Relaxed point defects in Hf2Ta4Rh5Ir2Sb7 (P1)

Each is one defect in a periodic cell, named by the atoms that it adds and removes. Nearby atoms may have rearranged, and its site needn't be the most stable one. Unless it was free, the lattice is the bulk crystal's, which may come from another functional.

One interstitial He atom (HeHf2Ir2Rh5Sb7Ta4), relaxed in r2SCAN with the lattice free:
21
Lattice="-1.2746 7.4782 -0.0035 -1.251 -1.5 7.3411 5.0728 5.98 7.337" pbc="T T T"
Rh 1.288 1.533 2.045
Ta -0.005 3.777 2.141
Sb 1.288 10.459 3.719
Rh 1.249 5.268 3.974
Ta -0.025 7.623 4.227
Sb -1.272 4.861 4.863
Sb 2.592 6.705 5.825
Ir 1.199 9.114 6.02
Ta 1.239 3.932 6.355
Sb -0.048 1.009 6.869
Rh -1.13 3.364 7.134
He 3.763 13.355 7.346
Sb 2.583 10.691 7.83
Rh 2.327 5.371 8.203
Hf 1.251 7.832 8.415
Sb -0.155 5.074 8.945
Sb 3.81 6.959 9.837
Ir 2.573 9.419 10.226
Ta 2.523 4.221 10.483
Rh 3.828 5.72 12.128
Hf 2.579 8.013 12.58
